Relaxed structures: Cmcm ZrSi(111) on C2/c CaAl4O7(110)

3 cells of ZrSi(111) on 2 of CaAl4O7(110), with [3-1-2] along [1-12]; the film is strained by +2.8% and −2.2% in the plane and +0.4% along its normal. The learned potential PET-MAD placed the film on the substrate, for up to three pairs of terminations. DFT then relaxed up to 6 Å on each side of the interface, with the rest of the substrate held and the rest of the film rigid, and the same atoms of each slab alone.

The interface (48 Al, 12 Ca, 84 O, 30 Si and 30 Zr atoms), relaxed in r2SCAN+rVV10:
204
Lattice="3.6019 7.5744 0 -7.2801 7.5744 0 0 0 48" pbc="T T F"
O -2.739 5.923 7.149
O 2.702 5.923 7.149
Al -1.3 5.222 7.629
Al -3.139 12.797 7.629
O -5.181 9.486 7.774
O 0.26 9.486 7.774
O -5.519 6.343 7.908
O -0.078 6.343 7.908
Ca -6.896 8.288 8.1
Ca -1.455 8.288 8.1
O -1.252 3.769 8.54
Al -3.895 6.052 8.46
Al 1.546 6.052 8.46
O -3.091 11.344 8.54
Al -4.713 10.549 8.988
Al 0.728 10.549 8.988
O -3.981 4.41 9.245
O 1.46 4.41 9.245
O -3.177 7.305 9.424
O 2.264 7.305 9.424
Al -0.067 3.699 9.904
Al -1.906 11.273 9.904
O 0.314 2.017 10.132
O -1.525 9.591 10.132
O -4.228 9.95 10.588
O 1.213 9.95 10.588
Al -3.673 8.286 10.759
Al 1.768 8.286 10.759
O -0.59 4.668 11.219
O -2.43 12.242 11.219
O -5.245 7.552 11.303
O 0.196 7.552 11.303
Al -6.395 8.873 11.626
Al -0.954 8.873 11.626
Al -5.348 5.973 12.133
Al 0.094 5.973 12.133
O -2.531 8.138 12.134
O 2.91 8.138 12.134
Ca -2.318 3.783 12.547
Ca -4.157 11.357 12.547
O -3.737 5.653 12.726
O 1.704 5.653 12.726
O -5.885 9.847 12.949
O -0.444 9.847 12.949
Al -2.631 6.856 13.378
Al 2.81 6.856 13.378
O -1.017 6.198 13.482
O -2.856 13.772 13.482
O -0.899 3.363 14.378
O -2.738 10.937 14.378
Al 0.715 2.705 14.482
Al -1.124 10.28 14.482
O -3.311 7.289 14.911
O 2.13 7.289 14.911
O -3.619 3.908 15.133
O 1.822 3.908 15.133
Ca -5.038 5.778 15.313
Ca 0.402 5.778 15.313
O 0.608 1.424 15.728
Al -2.005 3.602 15.725
O -1.231 8.998 15.728
Al -3.845 11.176 15.725
Al -2.8 8.265 16.236
Al 2.642 8.265 16.236
O -3.952 9.589 16.547
O 1.489 9.589 16.547
O -1.325 4.92 16.62
O -3.165 12.494 16.62
Al -5.52 8.876 17.083
Al -0.079 8.876 17.083
O -5.039 7.202 17.288
O 0.402 7.202 17.288
O -2.318 7.543 17.759
O 3.123 7.543 17.759
Al -1.837 5.869 17.964
Al -3.676 13.443 17.964
O -6.031 9.825 18.427
O -0.59 9.825 18.427
O -3.405 5.156 18.5
O 2.036 5.156 18.5
Al -4.557 6.48 18.811
Al 0.884 6.48 18.811
O -0.684 5.747 19.319
Al -5.351 11.143 19.322
Al 0.09 11.143 19.322
O -2.524 13.321 19.319
Ca -0.479 1.393 19.734
Ca -2.318 8.967 19.734
O -1.898 3.262 19.913
O -3.737 10.837 19.913
O -4.046 7.456 20.136
O 1.395 7.456 20.136
Al -0.792 4.465 20.565
Al -2.631 12.04 20.565
O 0.822 3.808 20.669
O -1.017 11.382 20.669
O -6.34 8.547 21.565
O -0.899 8.547 21.565
Al -4.726 7.889 21.669
Al 0.715 7.889 21.669
O -1.471 4.899 22.098
O -3.311 12.473 22.098
O -3.619 9.092 22.321
O 1.822 9.092 22.321
Ca -3.199 3.388 22.5
Ca -5.038 10.962 22.5
Al -0.162 1.232 22.914
O -4.823 6.571 22.862
O 0.613 6.608 22.942
Al -2.008 8.777 22.903
Al -0.951 5.844 23.444
Al -2.811 13.473 23.407
O -2.101 7.184 23.725
O 3.335 7.23 23.748
O -1.391 10.155 23.75
O 0.552 2.537 23.801
Al -3.687 6.465 24.227
Al 1.774 6.507 24.299
O -3.162 4.817 24.5
O 2.304 4.861 24.535
O -2.249 12.819 24.938
O -0.507 5.068 24.963
Al -1.85 11.124 25.095
Al 0.018 3.395 25.197
O -4.223 7.512 25.485
O -1.573 2.639 25.626
O 1.224 7.36 25.689
O -3.394 10.507 25.769
Al -2.676 3.99 25.981
Al -4.578 11.839 26.155
Al -3.46 8.808 26.33
O -0.668 10.865 26.372
O 1.187 3.384 26.547
Al 1.943 8.677 26.574
Ca -5.933 6.687 26.808
O -1.859 8.364 26.846
Ca -0.595 6.424 26.9
O 0.037 0.944 26.97
O -4.209 13.016 27.429
O -2.097 4.631 27.489
Al -0.841 9.583 27.574
O -4.48 8.973 27.723
Al -6.163 9.661 27.819
O 0.736 8.877 27.864
Zr -2.1 3.877 29.433
Zr 2.715 6.079 29.421
Si 0.065 5.54 29.694
Zr -3.526 8.804 29.704
Si -1.25 10.657 29.697
Si -6.139 7.901 29.805
Si -2.092 6.547 30.332
Zr 0.106 8.284 30.283
Si -0.901 1.426 30.384
Si -3.361 11.514 30.422
Zr 1.206 3.207 30.518
Zr -4.775 5.753 30.492
Si -2.701 4.862 32.15
Si 2.086 7.364 32.142
Si -3.951 9.899 32.204
Zr -0.016 5.584 32.395
Zr -6.072 8.092 32.435
Zr -1.227 10.624 32.392
Zr -1.463 2.549 32.929
Zr -2.669 7.604 32.914
Zr -3.903 12.655 32.948
Si 1.251 3.299 33.135
Si -4.782 5.812 33.137
Si 0.031 8.336 33.072
Si 0.595 1.67 34.786
Si -0.631 6.719 34.786
Si -1.857 11.769 34.786
Zr -2.75 4.914 34.952
Zr 2.078 7.439 34.952
Zr -3.976 9.964 34.952
Zr 0.657 4.439 35.513
Zr -5.396 6.963 35.513
Zr -0.569 9.488 35.513
Si -1.461 2.632 35.68
Si -2.687 7.681 35.68
Si -3.914 12.731 35.68
Si -3.32 6.059 37.348
Si 1.508 8.584 37.348
Si -4.546 11.108 37.348
Zr 0.61 1.738 37.534
Zr -0.616 6.787 37.534
Zr -1.842 11.837 37.534
Zr -2.03 3.79 38.082
Zr 2.798 6.315 38.082
Zr -3.256 8.84 38.082
Si 0.672 4.491 38.231
Si -5.382 7.016 38.231
Si -0.554 9.541 38.231
Zr -3.304 6.172 40.026
Zr 1.524 8.696 40.026
Zr -4.53 11.221 40.026
Si 0.02 2.937 40.1
Si -1.206 7.986 40.1
Si -2.432 13.036 40.1
Zr 0.108 5.669 40.544
Zr -5.946 8.194 40.544
Zr -1.118 10.719 40.544
Si -2.095 3.879 40.895
Si 2.733 6.403 40.895
Si -3.322 8.928 40.895

The strained slab of Cmcm ZrSi(111) alone (30 Si and 30 Zr atoms), relaxed in r2SCAN+rVV10:
60
Lattice="3.6019 7.5744 0 -7.2801 7.5744 0 0 0 25.6" pbc="T T F"
Si 0.015 5.502 7.139
Si -6.039 8.026 7.14
Si -1.211 10.551 7.14
Zr -2.188 3.736 7.466
Zr 2.64 6.261 7.466
Zr -3.414 8.786 7.466
Si -0.874 1.433 7.898
Si -2.1 6.483 7.898
Si -3.326 11.532 7.898
Zr 1.248 3.214 8.002
Zr -4.806 5.739 8.002
Zr 0.021 8.264 8.002
Si -2.741 4.9 9.787
Si 2.087 7.424 9.787
Si -3.967 9.949 9.787
Zr -0.029 5.593 9.944
Zr -6.083 8.118 9.944
Zr -1.255 10.643 9.944
Zr -1.468 2.585 10.482
Zr -2.694 7.635 10.482
Zr -3.92 12.684 10.482
Si 1.238 3.309 10.685
Si -4.816 5.834 10.685
Si 0.012 8.359 10.685
Si 0.583 1.671 12.353
Si -0.643 6.721 12.353
Si -1.869 11.771 12.353
Zr -2.762 4.916 12.519
Zr 2.066 7.441 12.519
Zr -3.988 9.965 12.519
Zr 0.645 4.44 13.08
Zr -5.409 6.965 13.08
Zr -0.581 9.49 13.08
Si -1.474 2.633 13.247
Si -2.7 7.683 13.247
Si -3.926 12.732 13.247
Si -3.332 6.06 14.915
Si 1.496 8.585 14.915
Si -4.558 11.11 14.915
Zr 0.598 1.739 15.101
Zr -0.628 6.789 15.101
Zr -1.854 11.838 15.101
Zr -2.042 3.792 15.649
Zr 2.786 6.317 15.649
Zr -3.268 8.841 15.649
Si 0.66 4.493 15.798
Si -5.394 7.018 15.798
Si -0.566 9.542 15.798
Zr -3.316 6.173 17.593
Zr 1.512 8.698 17.593
Zr -4.542 11.223 17.593
Si 0.008 2.938 17.667
Si -1.218 7.988 17.667
Si -2.444 13.038 17.667
Zr 0.096 5.671 18.111
Zr -5.958 8.195 18.111
Zr -1.13 10.72 18.111
Si -2.108 3.88 18.462
Si 2.72 6.405 18.462
Si -3.334 8.93 18.462
